Relaxed structures: R-3 CrCl3(0001) on P63/mmc MoTe2(0001)

1 cell of CrCl3(0001) on 3 of MoTe2(0001), with [11-20] along [1-100]; the film is strained by +3.2% and +3.2% in the plane and −3.5% along its normal. The learned potential PET-MAD placed the film on the substrate, for up to three pairs of terminations. DFT then relaxed up to 6 Å on each side of the interface, with the rest of the substrate held and the rest of the film rigid, and the same atoms of each slab alone.

The interface (24 Cl, 8 Cr, 12 Mo and 24 Te atoms), relaxed in r2SCAN+rVV10:
68
Lattice="0 6.1415 0 -5.3187 -3.0708 0 0 0 60.48" pbc="T T F"
Te -3.551 -2.047 6.542
Te -1.778 1.024 6.542
Te -0.005 4.094 6.542
Mo -1.78 -1.023 8.331
Mo -3.553 2.048 8.331
Mo -0.007 2.048 8.331
Te -3.552 -2.047 10.125
Te -1.779 1.024 10.125
Te -0.006 4.094 10.125
Te -1.773 -1.024 13.603
Te -3.546 2.047 13.603
Te 0 2.047 13.603
Mo -3.546 -2.047 15.398
Mo -1.773 1.024 15.398
Mo 0 4.094 15.398
Te -1.773 -1.024 17.194
Te -3.546 2.047 17.194
Te 0 2.047 17.194
Te -3.546 -2.047 20.723
Te -1.773 1.024 20.723
Te 0 4.094 20.723
Mo -1.773 -1.024 22.518
Mo -3.546 2.047 22.518
Mo 0 2.047 22.518
Te -3.546 -2.047 24.313
Te -1.773 1.024 24.313
Te 0 4.094 24.313
Te -1.793 -1.02 27.795
Te -3.566 2.051 27.794
Te -0.02 2.051 27.793
Mo -3.568 -2.042 29.586
Mo -1.792 1.029 29.586
Mo -0.02 4.096 29.586
Te -1.794 -1.02 31.375
Te -3.566 2.051 31.375
Te -0.021 2.051 31.384
Cl -1.937 0.962 34.735
Cl -3.437 4.036 34.735
Cl -0.029 4.27 34.737
Cr -1.801 -1.004 36.049
Cr -3.573 2.066 36.046
Cl -3.441 0.101 37.349
Cl -1.936 3.164 37.349
Cl -0.024 6.008 37.346
Cl -3.577 -1.911 40.362
Cl -1.699 0.988 40.362
Cl -0.127 4.054 40.362
Cr -1.801 -1.004 41.644
Cr -0.028 2.067 41.649
Cl -3.571 -0.096 42.931
Cl -0.13 0.075 42.931
Cl -1.702 3.151 42.931
Cl -3.673 -2.088 45.895
Cl -5.245 0.988 45.895
Cl -1.804 1.159 45.895
Cr -3.574 2.067 47.182
Cr -0.028 2.067 47.177
Cl -5.248 -2.99 48.464
Cl -3.676 0.075 48.464
Cl -1.798 2.975 48.464
Cl -1.9 0.983 51.428
Cl -3.472 4.059 51.428
Cl -0.031 4.23 51.428
Cr -1.801 -1.004 52.715
Cr -3.574 2.067 52.71
Cl -3.475 0.081 53.997
Cl -1.903 3.146 53.997
Cl -0.025 6.046 53.997

The strained slab of R-3 CrCl3(0001) alone (24 Cl and 8 Cr atoms), relaxed in r2SCAN+rVV10:
32
Lattice="0 6.1415 0 -5.3187 -3.0708 0 0 0 33.6" pbc="T T F"
Cl -1.942 0.961 7.177
Cl -3.43 4.034 7.176
Cl -0.029 4.278 7.177
Cr -1.801 -1.003 8.486
Cr -3.574 2.067 8.482
Cl -3.443 0.1 9.785
Cl -1.936 3.164 9.785
Cl -0.024 6.009 9.785
Cl -3.577 -1.911 12.749
Cl -1.699 0.989 12.749
Cl -0.127 4.054 12.749
Cr -1.801 -1.003 14.031
Cr -0.028 2.067 14.036
Cl -3.57 -0.096 15.318
Cl -0.13 0.075 15.318
Cl -1.702 3.152 15.318
Cl -3.672 -2.088 18.282
Cl -5.245 0.989 18.282
Cl -1.804 1.16 18.282
Cr -3.574 2.067 19.569
Cr -0.028 2.067 19.564
Cl -5.248 -2.99 20.851
Cl -3.676 0.075 20.851
Cl -1.798 2.975 20.851
Cl -1.899 0.983 23.815
Cl -3.472 4.059 23.815
Cl -0.031 4.231 23.815
Cr -1.801 -1.003 25.102
Cr -3.574 2.067 25.097
Cl -3.475 0.081 26.384
Cl -1.903 3.146 26.384
Cl -0.025 6.046 26.384
